Relaxed crystal structures

RbCrSe2 (R-3m), relaxed in r2SCAN:
{"group": "R-3m", "cell": {"a": 3.861, "c": 23.088}, "sites": [["Rb", "3a", 0, 0, 0], ["Cr", "3b", 0, 0, 0.5], ["Se", "6c", 0, 0, 0.2241]]}

LiCrSe2 (R-3m), relaxed in r2SCAN:
{"group": "R-3m", "cell": {"a": 3.7, "c": 18.805}, "sites": [["Li", "3a", 0, 0, 0], ["Cr", "3b", 0, 0, 0.5], ["Se", "6c", 0, 0, 0.2413]]}

AgCrSe2 (Fd-3m), relaxed in r2SCAN:
{"group": "Fd-3m", "origin": 2, "cell": {"a": 10.822}, "sites": [["Ag", "16c", 0, 0, 0], ["Cr", "16d", 0.5, 0.5, 0.5], ["Se", "32e", 0.2613, 0.2613, 0.2613]]}

TlCrSe2 (R3m), relaxed in r2SCAN:
{"group": "R3m", "cell": {"a": 3.78, "c": 22.885}, "sites": [["Cr", "3a", 0, 0, 0], ["Se", "3a", 0, 0, 0.3931], ["Se", "3a", 0, 0, 0.6078], ["Tl", "3a", 0, 0, 0.1665]]}

LiCrSe2 (Pnma), relaxed in r2SCAN:
{"group": "Pnma", "cell": {"a": 12.604, "b": 3.706, "c": 6.2}, "sites": [["Li", "4c", 0.122, 0.25, 0.5046], ["Cr", "4c", 0.1292, 0.25, 1.003], ["Se", "4c", 0.7931, 0.25, 0.235], ["Se", "4c", 0.9588, 0.25, 0.7822]]}

MnVSe2 (P-3m1), relaxed in r2SCAN:
{"group": "P-3m1", "cell": {"a": 3.815, "c": 6.094}, "sites": [["Mn", "1b", 0, 0, 0.5], ["V", "1a", 0, 0, 0], ["Se", "2d", "1/3", "2/3", 0.2436]]}

NiMnSe2 (P-3m1), relaxed in r2SCAN:
{"group": "P-3m1", "cell": {"a": 3.727, "c": 5.924}, "sites": [["Mn", "1b", 0, 0, 0.5], ["Ni", "1a", 0, 0, 0], ["Se", "2d", "1/3", "2/3", 0.2335]]}

NiMnSe2 (R-3m), relaxed in r2SCAN:
{"group": "R-3m", "cell": {"a": 3.702, "c": 18.13}, "sites": [["Mn", "3a", 0, 0, 0], ["Ni", "3b", 0, 0, 0.5], ["Se", "6c", 0, 0, 0.2451]]}

NiVSe2 (P2/c), relaxed in r2SCAN:
{"group": "P2/c", "cell": {"a": 5.903, "b": 3.657, "c": 6.401, "beta": 90.04}, "sites": [["Ni", "2e", 0, 0.2353, 0.25], ["V", "2f", 0.5, 0.2204, 0.25], ["Se", "4g", 0.2402, 0.2665, 0.918]]}
